Relaxed point defects in Cd5As2CaCl6 (P-3m1)

Each is one defect in a periodic cell, named by the atoms that it adds and removes. Nearby atoms may have rearranged, and its site needn't be the most stable one. Unless it was free, the lattice is the bulk crystal's, which may come from another functional.

One Cl vacancy (As8Ca4Cd20Cl23, charge -1), relaxed in r2SCAN+rVV10:
55
Lattice="-7.8443 0 7.1653 3.9222 -6.7934 7.1653 0 13.5868 7.1653" pbc="T T T"
Ca -0.001 -0.022 3.567
Cd -0.777 4.861 3.817
Cl -2.021 -1.221 5.013
Cl 0.09 1.904 5.361
As -3.907 2.394 6.069
As 0.037 9.013 6.09
Cd -1.797 3.899 6.188
Cd 1.859 3.386 7.05
Cd 2.079 -3.363 7.164
Cd -3.722 0.139 7.207
Cd 0.323 6.729 7.19
Cd -1.95 10.089 7.219
Cd -5.847 3.43 7.336
As -3.871 -2.195 8.222
As -0.159 4.448 8.176
Cl -0.043 -2.35 9.338
Cl -5.813 1.147 9.292
Cl -2.05 1.241 9.296
Cl -3.915 4.473 9.33
Cl 0.001 11.221 9.279
Cl 1.824 -5.643 9.376
Cl -1.884 7.97 9.35
Cl 2.074 1.019 9.468
Cd -0.186 -4.612 10.727
Cd -3.882 -2.322 10.746
Ca -0.128 0.018 10.682
Cd -3.967 2.318 10.727
Cd -0.041 4.462 10.697
Cd 0.026 9.038 10.715
Ca -3.915 6.763 10.799
Cd -3.914 11.305 10.774
Cl -5.788 -1.253 12.122
Cl 1.868 5.569 12.138
Cl -3.892 -4.494 12.16
Cl -2.029 -1.171 12.199
Cl 0.007 2.288 12.193
Cl -1.845 5.607 12.206
Cl -3.886 9.142 12.217
Cl -5.792 12.446 12.175
Cl -5.801 5.667 12.351
As 0.092 9.071 13.241
As -3.942 2.213 13.257
Cd -3.948 -0.095 14.302
Cd -1.979 3.375 14.328
Cd 0.067 6.773 14.295
Cd -1.932 10.193 14.274
Cd -5.87 10.304 14.268
As 0.006 4.505 15.417
As -3.903 -2.252 15.627
Cl -1.975 7.899 16.366
Cl -5.9 7.989 16.448
Cl -1.97 1.177 16.486
Cl -3.919 4.409 16.477
Cd -3.856 2.247 17.894
Ca -3.938 6.742 17.906

One Cl vacancy (As8Ca4Cd20Cl23, atomic moments summing to 0.4 μB), relaxed in r2SCAN+rVV10:
55
Lattice="-7.8443 0 7.1653 3.9222 -6.7934 7.1653 0 13.5868 7.1653" pbc="T T T"
Ca 0.012 -0.048 3.551
Cd -0.391 4.577 3.909
Cl -2.014 -1.183 5.024
Cl 2.038 -1.217 5.018
Cl 0.117 2.144 5.121
As -3.958 2.362 6.004
As 0.028 9.08 6.051
Cd -1.848 3.543 6.755
Cd 2.042 -3.419 7.17
Cd -3.788 0.102 7.166
Cd 0.228 6.839 7.207
Cd -1.955 10.143 7.201
Cd -5.851 3.437 7.33
As -0.009 4.529 8.198
As -3.874 -2.197 8.251
Cl -2.052 1.293 9.231
Cl 1.857 -5.673 9.331
Cl 0.012 -2.319 9.333
Cl -5.796 1.13 9.268
Cl -3.911 4.455 9.307
Cl -1.883 7.938 9.306
Cl 0.01 11.208 9.279
Cl 2.038 1.072 9.412
Cd -0.097 -4.574 10.648
Ca -0.162 0.055 10.639
Cd -3.981 2.294 10.722
Cd -0.072 4.489 10.734
Cd 0.009 9.025 10.706
Cd -3.908 -2.286 10.783
Ca -3.927 6.774 10.767
Cd -3.912 11.324 10.79
Cl 1.847 5.595 12.13
Cl -3.906 -4.466 12.183
Cl -2.03 -1.141 12.202
Cl 0.005 2.308 12.169
Cl -5.913 5.601 12.229
Cl -1.901 5.591 12.196
Cl -3.899 9.134 12.198
Cl -5.794 12.459 12.182
As -3.91 2.174 13.247
As 0.048 9.058 13.23
Cd -1.953 3.33 14.342
Cd -5.844 3.442 14.262
Cd 0.031 6.761 14.282
Cd -1.961 10.175 14.286
Cd -5.869 10.315 14.284
Cd -3.976 -0.09 14.396
As -0.005 4.51 15.43
As -3.936 -2.303 15.629
Cl -1.956 7.93 16.396
Cl -5.923 7.976 16.433
Cl -2.005 1.158 16.465
Cl -3.927 4.44 16.459
Cd -3.889 2.258 17.858
Ca -3.938 6.774 17.913
